Relaxed crystal structures

MgHg (Pm-3m), relaxed in r2SCAN:
{"group": "Pm-3m", "cell": {"a": 3.451}, "sites": [["Mg", "1a", 0, 0, 0], ["Hg", "1b", 0.5, 0.5, 0.5]]}

CaTl (Pm-3m), relaxed in PBEsol:
{"group": "Pm-3m", "cell": {"a": 3.82}, "sites": [["Ca", "1a", 0, 0, 0], ["Tl", "1b", 0.5, 0.5, 0.5]]}

NiBe (Pm-3m), relaxed in PBEsol:
{"group": "Pm-3m", "cell": {"a": 2.583}, "sites": [["Be", "1a", 0, 0, 0], ["Ni", "1b", 0.5, 0.5, 0.5]]}

YCu (Pm-3m), relaxed in PBEsol:
{"group": "Pm-3m", "cell": {"a": 3.425}, "sites": [["Y", "1a", 0, 0, 0], ["Cu", "1b", 0.5, 0.5, 0.5]]}

ScCu (Pm-3m), relaxed in PBEsol:
{"group": "Pm-3m", "cell": {"a": 3.209}, "sites": [["Sc", "1a", 0, 0, 0], ["Cu", "1b", 0.5, 0.5, 0.5]]}

ScNi (Pm-3m), relaxed in PBEsol:
{"group": "Pm-3m", "cell": {"a": 3.122}, "sites": [["Sc", "1a", 0, 0, 0], ["Ni", "1b", 0.5, 0.5, 0.5]]}

LuCu (Pm-3m), relaxed in r2SCAN:
{"group": "Pm-3m", "cell": {"a": 3.362}, "sites": [["Lu", "1a", 0, 0, 0], ["Cu", "1b", 0.5, 0.5, 0.5]]}
